Relaxed structures from a DFT study of these cases:
- an inhibitor layer of butanethiol (bound by BuSH + OH* → C4H9S* + H2O) on hydroxylated rutile SnO2(110), with 4.7 terminal OH and 4.7 bridging OH per nm²
- a full inhibitor layer of butanethiol (bound by BuSH + OH* → C4H9S* + H2O) on hydroxylated rutile SnO2(110), with 4.7 terminal OH and 4.7 bridging OH per nm²

They can include metastable forms and reference structures, such as a clean host or a free molecule. Learned potentials proposed many of the starting structures, and made any amorphous part.

A slab (C12H48O105S3Sn48), relaxed in r2SCAN+rVV10 with the first 90 atoms held:
216
Lattice="11.7086 0 0 4.0184 10.9974 0 0 0 35" pbc="T T F"
H 0.828 0.143 6.003
H 3.453 1.976 6.006
H 6.062 3.806 6
H 8.692 5.643 6.003
H 11.317 7.475 6.007
H 13.927 9.304 6.001
O 2.922 1.295 6.444
O 5.537 3.125 6.444
O 8.164 4.962 6.444
O 10.786 6.794 6.445
O 13.402 8.622 6.445
O 4.319 10.459 6.444
H 6.565 1.755 6.693
H 9.187 3.588 6.692
H 11.807 5.422 6.694
H 2.718 7.256 6.695
H 5.341 9.089 6.694
H 7.963 10.921 6.693
O 7.095 1.01 7.107
O 9.716 2.843 7.107
O 12.337 4.676 7.109
O 3.249 6.51 7.108
O 5.871 8.343 7.108
O 8.492 10.176 7.108
O 9.669 0.12 8.24
O 12.29 1.953 8.241
O 3.202 3.786 8.242
O 5.824 5.619 8.24
O 8.445 7.452 8.241
O 11.066 9.284 8.242
Sn 2.659 1.777 8.392
Sn 5.279 3.61 8.392
Sn 7.901 5.443 8.391
Sn 10.522 7.275 8.392
Sn 13.143 9.109 8.392
Sn 4.056 10.942 8.392
Sn 8.5 1.793 8.464
Sn 11.122 3.626 8.466
Sn 2.034 5.459 8.466
Sn 4.655 7.292 8.465
Sn 7.277 9.125 8.466
Sn 9.898 10.958 8.466
O 4.719 1.633 8.638
O 7.339 3.466 8.635
O 9.961 5.299 8.638
O 12.582 7.132 8.639
O 3.494 8.965 8.635
O 6.116 10.798 8.637
O 7.262 0.776 9.745
O 9.883 2.609 9.745
O 12.504 4.442 9.746
O 3.417 6.274 9.745
O 6.038 8.107 9.745
O 8.659 9.94 9.746
O 11.658 0.071 10.449
O 2.571 1.904 10.45
O 5.192 3.738 10.449
O 7.813 5.571 10.449
O 10.434 7.403 10.45
O 13.055 9.236 10.45
Sn 1.314 0.911 11.747
O 5.114 1.058 11.712
Sn 3.936 2.744 11.747
O 7.735 2.891 11.712
Sn 6.556 4.577 11.747
O 10.356 4.724 11.713
Sn 9.178 6.41 11.747
O 12.977 6.557 11.713
Sn 11.799 8.243 11.747
O 3.89 8.39 11.713
Sn 14.42 10.076 11.748
O 6.511 10.223 11.714
Sn 7.173 0.905 11.802
Sn 9.794 2.737 11.802
Sn 12.415 4.57 11.802
Sn 3.328 6.403 11.802
Sn 5.949 8.236 11.802
Sn 8.57 10.069 11.802
O 9.226 0.759 11.857
O 11.847 2.592 11.857
O 2.76 4.425 11.857
O 5.381 6.258 11.858
O 8.002 8.091 11.858
O 10.623 9.924 11.857
O 2.657 1.782 13.054
O 5.278 3.615 13.054
O 7.899 5.448 13.054
O 10.52 7.281 13.055
O 13.141 9.114 13.055
O 4.054 10.947 13.054
O 7.136 0.975 13.846
O 5.9 8.301 13.85
O 8.518 10.132 13.843
O 9.754 2.808 13.861
O 12.363 4.631 13.858
O 3.281 6.467 13.851
Sn 5.845 0.016 15.14
Sn 11.697 0.016 15.097
O 9.645 0.165 15.058
Sn 2.609 1.849 15.091
O 12.263 1.995 15.056
Sn 5.231 3.684 15.089
O 3.174 3.831 15.056
Sn 7.852 5.513 15.099
O 5.799 5.664 15.054
Sn 10.474 7.346 15.101
O 8.421 7.49 15.057
Sn 13.092 9.181 15.092
O 11.037 9.327 15.053
O 4.666 1.699 15.163
Sn 8.477 1.852 15.169
O 7.291 3.531 15.182
Sn 11.089 3.675 15.188
O 9.909 5.362 15.202
Sn 13.701 5.508 15.163
O 12.529 7.196 15.176
Sn 4.622 7.345 15.163
O 3.443 9.031 15.181
Sn 7.239 9.169 15.157
O 6.064 10.859 15.189
O 7.203 0.863 16.44
O 8.602 10.02 16.433
O 9.822 2.704 16.5
O 12.435 4.54 16.487
O 3.346 6.373 16.455
O 5.982 8.187 16.47
O 2.528 1.963 17.138
O 5.164 3.791 17.134
O 13.019 9.275 17.142
O 11.614 0.132 17.153
O 7.78 5.61 17.16
O 10.412 7.44 17.163
O 5.046 1.112 18.184
O 7.696 2.955 18.315
O 12.907 6.619 18.302
O 3.869 8.471 18.278
O 6.458 10.276 18.324
Sn 1.293 0.95 18.41
Sn 3.911 2.787 18.402
Sn 6.516 4.609 18.425
O 10.309 4.781 18.42
Sn 9.145 6.45 18.422
Sn 11.768 8.299 18.436
Sn 14.38 10.113 18.412
Sn 7.101 0.982 18.491
Sn 3.275 6.49 18.506
Sn 8.531 10.136 18.483
O 9.164 0.762 18.613
O 11.857 2.621 18.611
Sn 9.757 2.769 18.593
O 2.773 4.468 18.605
Sn 12.389 4.626 18.569
O 5.344 6.276 18.623
O 8.005 8.133 18.569
Sn 5.917 8.28 18.551
O 10.604 9.965 18.61
O 2.701 1.734 19.772
O 5.303 3.557 19.781
O 7.849 5.49 19.797
O 10.455 7.354 19.806
O 13.18 9.074 19.79
O 15.716 10.995 19.784
H 3.253 0.998 20.175
H 5.829 2.775 20.17
H 13.744 8.315 20.174
O 6.667 1.397 20.421
H 8.268 4.808 20.38
H 10.858 6.729 20.444
O 3.029 7.036 20.426
H 4.429 10.324 20.375
O 8.366 10.685 20.43
H 6.018 0.737 20.725
H 2.437 6.378 20.849
H 7.886 10 20.929
H 9.073 0.753 21.049
S 9.6 3.109 21.029
S 12.366 5.153 20.999
S 5.881 8.762 20.986
H 5.418 6.414 21.127
H 12.567 2.788 21.291
H 3.193 3.752 21.49
C 9.272 1.485 21.827
C 12.801 3.641 21.926
C 5.663 7.17 21.869
H 7.777 6.83 22.022
H 11.36 1.079 22.114
H 2.604 1.472 22.416
H 8.351 1.599 22.399
C 2.546 3.619 22.363
H 6.59 4.669 22.369
H 14.114 9.944 22.361
H 4.989 2.316 22.491
H 4.785 7.289 22.505
C 10.435 1.041 22.697
C 6.893 6.775 22.665
H 12.118 3.606 22.776
H 2.749 4.465 23.031
C 2.896 2.307 23.062
C 6.745 5.356 23.21
C 14.255 10.617 23.216
C 4.38 2.204 23.392
H 8.859 4.932 23.421
H 10.565 1.732 23.538
H 7.055 7.481 23.487
H 4.645 10.145 23.466
H 4.625 1.24 23.84
H 5.836 5.296 23.82
H 13.33 10.563 23.801
H 2.3 2.206 23.976
C 7.948 4.904 24.025
H 4.683 2.988 24.09
C 3.724 10.141 24.055
H 7.821 3.88 24.383
H 3.569 9.125 24.424
H 8.101 5.548 24.894
H 15.589 10.79 24.92
